Relaxed point defects in BaSiCdTe4 (P4/nbm)

Each is one defect in a periodic cell, named by the atoms that it adds and removes. Nearby atoms may have rearranged, and its site needn't be the most stable one. Unless it was free, the lattice is the bulk crystal's, which may come from another functional.

Ta in place of one Si atom (Ba8Cd8Si7TaTe32, charge -1), relaxed in r2SCAN+rVV10:
56
Lattice="8.5567 8.5567 -7.1857 8.5567 -8.5567 -7.1857 -8.5567 8.5567 -7.1857" pbc="T T T"
Te 4.854 3.701 -16.195
Te 9.305 5.019 -15.978
Te 3.539 7.86 -15.971
Te 5.002 12.099 -15.973
Ta 6.423 2.118 -14.697
Ba 2.164 2.131 -14.398
Ba 10.681 2.139 -14.396
Si 14.979 2.132 -14.371
Si 2.128 6.434 -14.361
Ba 6.427 6.389 -14.397
Si 6.42 10.687 -14.371
Si 2.135 14.959 -14.369
Ba 2.137 10.692 -14.338
Te 5.031 0.741 -12.851
Te 7.797 3.507 -12.853
Te 0.74 -0.715 -12.763
Te 9.283 -0.723 -12.796
Te 13.555 0.73 -12.764
Te -0.707 3.538 -12.775
Te 3.568 4.991 -12.802
Te 12.115 4.988 -12.763
Te 9.274 7.825 -12.762
Te 5.016 9.264 -12.764
Te 0.729 7.83 -12.717
Te -0.723 12.099 -12.747
Cd 2.17 -2.12 -10.771
Cd 10.673 -2.123 -10.772
Cd -2.129 2.139 -10.779
Cd 6.407 2.126 -10.792
Cd 2.169 6.384 -10.776
Cd 10.674 6.384 -10.777
Cd -2.129 10.685 -10.751
Te -0.557 9.111 -9.019
Te 5.014 -5.002 -8.786
Te 9.255 -3.537 -8.776
Te 3.594 -0.694 -8.79
Te -0.715 0.723 -8.788
Te 0.757 4.966 -8.778
Te 9.267 4.977 -8.771
Te -5.016 7.812 -8.808
Te 3.592 7.804 -8.783
Te 7.832 9.268 -8.788
Te 7.842 0.717 -8.747
Te 5.007 3.554 -8.739
Si 2.167 -2.121 -7.186
Ba 6.422 -2.136 -7.154
Ba 2.153 2.132 -7.151
Si 6.424 2.132 -7.168
Ba -2.137 6.43 -7.212
Si 2.165 6.396 -7.174
Ba 6.426 6.406 -7.15
Te 5.013 0.72 -5.558
Te -0.732 3.556 -5.586
Te -4.984 5.006 -5.579
Te 3.564 5 -5.532
Cd -2.132 2.136 -3.592

Ta in place of one Si atom (Ba8Cd8Si7TaTe32, atomic moments summing to 0.7 μB), loosely relaxed in r2SCAN+rVV10:
56
Lattice="8.5567 8.5567 -7.1857 8.5567 -8.5567 -7.1857 -8.5567 8.5567 -7.1857" pbc="T T T"
Te 4.889 3.67 -16.149
Te 9.307 5.018 -15.996
Te 3.542 7.844 -15.979
Te 5.003 12.092 -15.973
Ta 6.415 2.121 -14.588
Ba 2.125 2.129 -14.387
Ba 10.721 2.139 -14.384
Si 14.977 2.132 -14.372
Si 2.131 6.432 -14.375
Ba 6.427 6.429 -14.385
Ba 2.142 10.693 -14.353
Si 6.421 10.687 -14.372
Te 0.746 -0.719 -12.771
Te 9.298 -0.736 -12.798
Te 4.987 0.696 -12.786
Te 13.567 0.724 -12.764
Te -0.72 3.542 -12.775
Te 7.844 3.554 -12.797
Te 3.552 5.006 -12.8
Te 12.107 4.991 -12.774
Te 0.732 7.828 -12.753
Te 9.282 7.816 -12.77
Te 5.014 9.275 -12.765
Te -0.718 12.107 -12.757
Cd 2.176 -2.116 -10.781
Cd 10.687 -2.137 -10.781
Cd -2.128 2.138 -10.778
Cd 6.415 2.129 -10.807
Cd 2.154 6.398 -10.782
Cd 10.673 6.38 -10.782
Cd -2.127 10.69 -10.767
Te -0.594 9.151 -8.965
Te 5.018 -5.004 -8.787
Te 9.269 -3.537 -8.784
Te 3.571 -0.718 -8.772
Te -0.715 0.726 -8.787
Te 7.828 0.727 -8.777
Te 5.016 3.541 -8.775
Te 0.755 4.979 -8.784
Te 9.283 4.996 -8.764
Te -5.012 7.812 -8.821
Te 3.577 7.808 -8.791
Te 7.825 9.268 -8.788
Si 2.15 -2.14 -7.187
Ba 6.42 -2.14 -7.166
Ba 2.15 2.131 -7.163
Si 6.422 2.133 -7.171
Si -6.408 6.416 -7.186
Ba -2.138 6.39 -7.201
Si 2.165 6.397 -7.187
Ba 6.426 6.41 -7.163
Te 5.007 0.716 -5.563
Te -0.725 3.545 -5.588
Te -4.987 5.01 -5.588
Te 3.562 4.999 -5.565
Cd -2.131 2.137 -3.593

Ta in place of one Si atom (Ba22Cd22Si21TaTe88, charge +1), relaxed in r2SCAN+rVV10:
154
Lattice="0 17.1133 -7.1857 8.5567 -8.5567 -14.3714 -17.1133 -8.5567 0" pbc="T T T"
Te -7.824 -0.728 -19.954
Te -3.631 0.651 -19.956
Te -0.649 3.632 -19.958
Te 3.542 5.005 -19.952
Cd 2.164 -2.162 -17.962
Cd -6.424 -2.147 -17.952
Cd -2.137 2.14 -18.031
Cd 6.432 2.149 -17.955
Cd 6.402 10.688 -17.956
Cd 2.146 6.428 -17.95
Te -7.83 -12.1 -15.975
Te -5.011 -9.283 -15.97
Te -9.278 -7.828 -15.963
Te -0.718 -7.8 -15.973
Te -3.558 -4.995 -15.977
Te 4.996 -4.996 -15.973
Te -7.833 -3.552 -15.963
Te 0.731 -3.554 -15.977
Te -5.012 -0.727 -15.975
Te 3.552 -0.722 -15.974
Te -9.289 0.726 -15.971
Te -0.728 0.733 -16.041
Te -3.551 3.55 -16.047
Te 5.012 3.553 -15.966
Te -7.839 5.01 -15.978
Te 0.732 5.008 -15.976
Te 3.554 7.832 -15.959
Ba -6.504 -14.971 -14.374
Si -6.433 -10.68 -14.368
Si 2.15 -10.683 -14.372
Ba -2.139 -10.611 -14.371
Si -10.692 -6.414 -14.361
Ba -6.423 -6.4 -14.363
Si -2.137 -6.39 -14.372
Ba 2.142 -6.403 -14.361
Si 6.394 -6.417 -14.372
Ba -10.696 -2.138 -14.362
Si -6.418 -2.139 -14.367
Ba -2.143 -2.141 -14.382
Si 2.139 -2.137 -14.378
Ba 6.402 -2.127 -14.372
Si -10.7 2.139 -14.37
Ba -6.432 2.136 -14.382
Si -2.14 2.144 -14.419
Ba 2.149 2.147 -14.377
Si -6.418 6.418 -14.383
Ba -2.132 6.432 -14.388
Si 2.14 6.417 -14.366
Ba 2.138 10.694 -14.37
Te -9.315 -13.556 -12.767
Te -5.021 -12.094 -12.766
Te -7.843 -9.269 -12.773
Te 0.729 -9.286 -12.767
Te -3.554 -7.797 -12.769
Te 4.997 -7.835 -12.768
Te -9.288 -5.004 -12.754
Te -0.723 -4.989 -12.769
Te -5.002 -3.545 -12.767
Te 3.544 -3.537 -12.764
Te -7.829 -0.727 -12.77
Te 0.719 -0.715 -12.798
Te -12.112 0.725 -12.774
Te -3.544 0.738 -12.814
Te 5.005 0.734 -12.764
Te -9.284 3.547 -12.768
Te -0.737 3.55 -12.811
Te -13.564 4.998 -12.765
Te -4.992 4.994 -12.809
Te 3.55 5.003 -12.769
Te -7.821 7.821 -12.768
Te 0.725 7.829 -12.772
Te -3.545 9.282 -12.776
Cd -6.439 -10.671 -10.772
Cd -10.695 -6.42 -10.759
Cd -2.127 -6.396 -10.773
Cd -6.43 -2.148 -10.773
Cd 2.136 -2.114 -10.775
Cd -10.682 2.116 -10.785
Cd -2.133 2.138 -10.8
Cd -6.398 6.403 -10.798
Cd 2.139 6.418 -10.78
Cd -2.116 10.682 -10.789
Cd 2.119 14.953 -10.783
Te -5.01 -9.272 -8.786
Te -0.724 -7.824 -8.789
Te -3.556 -5.002 -8.784
Te 5.002 -5.003 -8.781
Te -7.834 -3.561 -8.757
Te 0.735 -3.545 -8.792
Te -13.557 -0.734 -8.783
Te -5.008 -0.74 -8.785
Te 3.561 -0.72 -8.754
Te -9.276 0.71 -8.786
Te -0.725 0.732 -8.795
Te -12.11 3.521 -8.793
Te -3.549 3.547 -8.802
Te -7.822 5.007 -8.798
Te 0.734 4.997 -8.79
Te -13.575 7.815 -8.786
Te -5.006 7.826 -8.79
Te -9.21 9.209 -8.781
Te -0.714 9.274 -8.79
Te -3.523 12.107 -8.794
Te 0.721 13.546 -8.781
Te -9.291 -7.825 -8.744
Te -12.101 -5.015 -8.748
Ba -10.696 -10.708 -7.173
Ba -6.406 -6.415 -7.172
Si -2.138 -6.413 -7.189
Ba -10.697 -2.139 -7.179
Si -6.416 -2.14 -7.175
Ba -2.136 -2.141 -7.195
Si 2.138 -2.143 -7.178
Ba -14.971 2.122 -7.184
Si -10.694 2.114 -7.189
Ba -6.408 2.124 -7.196
Si -2.138 2.14 -7.195
Ba 2.129 2.138 -7.178
Ba -10.694 6.331 -7.188
Si -14.985 6.401 -7.185
Si -6.403 6.402 -7.188
Ba -2.126 6.406 -7.2
Si 2.14 6.412 -7.19
Ta -10.699 10.699 -7.183
Ba -6.335 10.695 -7.187
Si -2.113 10.694 -7.187
Ba -2.139 14.97 -7.18
Si -10.696 -6.418 -7.138
Te -0.723 -5.002 -5.592
Te -13.564 -3.553 -5.582
Te -4.999 -3.547 -5.576
Te -7.831 -0.723 -5.581
Te 0.72 -0.732 -5.583
Te -12.11 0.714 -5.584
Te -3.547 0.723 -5.598
Te -9.278 3.524 -5.588
Te -0.73 3.551 -5.587
Te -13.562 5.006 -5.58
Te -4.992 4.99 -5.595
Te -7.815 7.814 -5.584
Te 0.722 7.825 -5.594
Te -3.521 9.276 -5.585
Te -0.714 12.109 -5.579
Te -12.107 -7.826 -5.514
Te -9.289 -5.008 -5.51
Cd -14.978 -2.134 -3.603
Cd -6.396 -2.113 -3.596
Cd -10.716 2.14 -3.595
Cd -2.157 2.151 -3.603
Cd -10.701 -6.413 -3.524
Te -12.187 -4.922 -1.594
Te -7.818 -3.535 -1.607
Te -4.996 -0.711 -1.589
Te -0.757 0.723 -1.607

Ta in place of one Si atom (Ba8Cd8Si7TaTe32, charge +1), loosely relaxed in HSE06:
56
Lattice="8.5567 8.5567 -7.1857 8.5567 -8.5567 -7.1857 -8.5567 8.5567 -7.1857" pbc="T T T"
Te 4.929 3.628 -15.971
Te 3.548 7.814 -15.982
Te 5.002 12.081 -15.957
Te 9.312 5.034 -15.946
Ba 2.037 2.141 -14.375
Ta 6.409 2.136 -14.375
Ba 10.792 2.139 -14.376
Si 14.968 2.135 -14.376
Si 2.135 6.429 -14.396
Ba 6.416 6.518 -14.376
Ba 2.148 10.695 -14.374
Si 6.415 10.69 -14.375
Si 2.135 14.972 -14.351
Te 9.31 -0.751 -12.799
Te 0.746 -0.727 -12.772
Te 4.93 0.656 -12.77
Te 13.583 0.726 -12.784
Te -0.757 3.55 -12.796
Te 7.898 3.624 -12.784
Te 3.526 5.031 -12.802
Te 12.091 5.01 -12.776
Te 0.724 7.834 -12.83
Te 9.285 7.813 -12.772
Te 5.004 9.308 -12.783
Te -0.749 12.088 -12.763
Cd 10.718 -2.169 -10.801
Cd 2.165 -2.114 -10.762
Cd -2.138 2.143 -10.782
Cd 6.417 2.149 -10.827
Cd 2.112 6.438 -10.801
Cd 10.67 6.39 -10.764
Cd -2.141 10.708 -10.734
Te 5.025 -5.007 -8.773
Te 9.302 -3.544 -8.784
Te -0.728 0.749 -8.776
Te 7.805 0.749 -8.809
Te 5.024 3.533 -8.801
Te 0.735 5.024 -8.783
Te -5.032 7.805 -8.77
Te 3.536 7.827 -8.796
Te -0.659 9.214 -8.787
Te 7.801 9.28 -8.775
Te 3.555 -0.721 -8.735
Te 9.284 5.006 -8.728
Si 2.147 -2.128 -7.166
Ba 6.416 -2.146 -7.189
Ba 2.13 2.138 -7.186
Si 6.417 2.139 -7.19
Ba -2.137 6.321 -7.187
Si 2.15 6.416 -7.21
Ba 6.418 6.428 -7.188
Te 5.029 0.751 -5.567
Te -0.73 3.523 -5.609
Te -5.007 5.025 -5.587
Te 3.557 5.004 -5.646
Cd -2.137 2.145 -3.595

Ta in place of one Si atom (Ba8Cd8Si7TaTe32, atomic moments summing to 0.7 μB), relaxed in HSE06:
56
Lattice="8.5567 8.5567 -7.1857 8.5567 -8.5567 -7.1857 -8.5567 8.5567 -7.1857" pbc="T T T"
Te 4.885 3.667 -16.116
Te 9.317 5.027 -15.965
Te 3.535 7.826 -15.966
Te 5.015 12.078 -15.952
Ta 6.416 2.122 -14.584
Ba 2.129 2.127 -14.39
Ba 10.717 2.136 -14.388
Si 14.977 2.128 -14.372
Si 2.129 6.439 -14.375
Ba 6.428 6.428 -14.386
Ba 2.139 10.688 -14.358
Si 6.42 10.681 -14.372
Te 0.755 -0.734 -12.79
Te 9.305 -0.748 -12.822
Te 5.007 0.714 -12.788
Te 13.577 0.736 -12.78
Te -0.732 3.533 -12.799
Te 7.828 3.537 -12.805
Te 3.541 5.017 -12.827
Te 12.094 5.004 -12.793
Te 0.74 7.823 -12.767
Te 9.292 7.803 -12.791
Te 5.022 9.286 -12.781
Te -0.741 12.083 -12.781
Cd 2.173 -2.119 -10.78
Cd 10.687 -2.137 -10.784
Cd -2.126 2.139 -10.779
Cd 6.418 2.131 -10.793
Cd 2.152 6.396 -10.784
Cd 10.674 6.382 -10.78
Cd -2.126 10.693 -10.756
Te -0.595 9.149 -8.932
Te 5.032 -5.016 -8.768
Te 9.289 -3.53 -8.764
Te 3.562 -0.728 -8.763
Te -0.723 0.74 -8.771
Te 7.831 0.727 -8.758
Te 5.015 3.541 -8.754
Te 0.76 4.999 -8.761
Te -5.018 7.805 -8.797
Te 3.56 7.801 -8.781
Te 7.813 9.279 -8.772
Te 9.294 5.004 -8.746
Si 2.154 -2.134 -7.189
Ba 6.424 -2.134 -7.172
Ba 2.154 2.133 -7.17
Si 6.419 2.129 -7.189
Si -6.408 6.417 -7.189
Ba -2.139 6.395 -7.203
Si 2.17 6.399 -7.188
Ba 6.421 6.407 -7.171
Te 5.029 0.74 -5.576
Te -0.735 3.533 -5.614
Te -5.001 5.021 -5.607
Te 3.552 5.007 -5.583
Cd -2.13 2.138 -3.594

Ta in place of one Si atom (Ba8Cd8Si7TaTe32, charge -1), relaxed in HSE06:
56
Lattice="8.5567 8.5567 -7.1857 8.5567 -8.5567 -7.1857 -8.5567 8.5567 -7.1857" pbc="T T T"
Te 4.848 3.706 -16.221
Te 9.326 5.038 -15.951
Te 3.524 7.844 -15.944
Te 5.017 12.084 -15.948
Ta 6.417 2.12 -14.747
Ba 2.194 2.119 -14.397
Ba 10.651 2.147 -14.394
Si 14.977 2.128 -14.37
Si 2.123 6.443 -14.354
Ba 6.437 6.36 -14.393
Si 6.42 10.684 -14.369
Si 2.131 14.955 -14.378
Ba 2.133 10.688 -14.333
Te 5.072 0.782 -12.863
Te 7.759 3.467 -12.871
Te 0.754 -0.735 -12.792
Te 9.299 -0.738 -12.827
Te 13.563 0.747 -12.782
Te -0.717 3.516 -12.798
Te 3.55 5.009 -12.829
Te 12.1 5.009 -12.795
Te 9.296 7.812 -12.792
Te 5.036 9.272 -12.783
Te -0.726 12.097 -12.773
Te 0.746 7.814 -12.718
Cd 2.175 -2.117 -10.775
Cd 10.664 -2.113 -10.767
Cd -2.129 2.138 -10.777
Cd 6.411 2.128 -10.771
Cd 2.176 6.376 -10.768
Cd 10.667 6.377 -10.78
Cd -2.126 10.688 -10.765
Te -0.551 9.108 -9.038
Te 5.026 -5.02 -8.761
Te 3.583 -0.709 -8.774
Te -0.73 0.734 -8.765
Te 9.274 4.985 -8.754
Te -5.033 7.791 -8.789
Te 3.578 7.791 -8.758
Te 7.819 9.283 -8.766
Te 9.274 -3.52 -8.745
Te 7.839 0.718 -8.699
Te 5.008 3.552 -8.694
Te 0.77 4.984 -8.744
Si 2.172 -2.115 -7.193
Si 6.422 2.131 -7.159
Si 2.174 6.393 -7.169
Ba -2.148 6.46 -7.211
Ba 6.427 -2.132 -7.149
Ba 2.158 2.136 -7.148
Ba 6.421 6.402 -7.144
Te 5.015 0.724 -5.576
Te -0.75 3.549 -5.612
Te -5.003 5.019 -5.608
Te 3.545 5.017 -5.533
Cd -2.131 2.138 -3.592
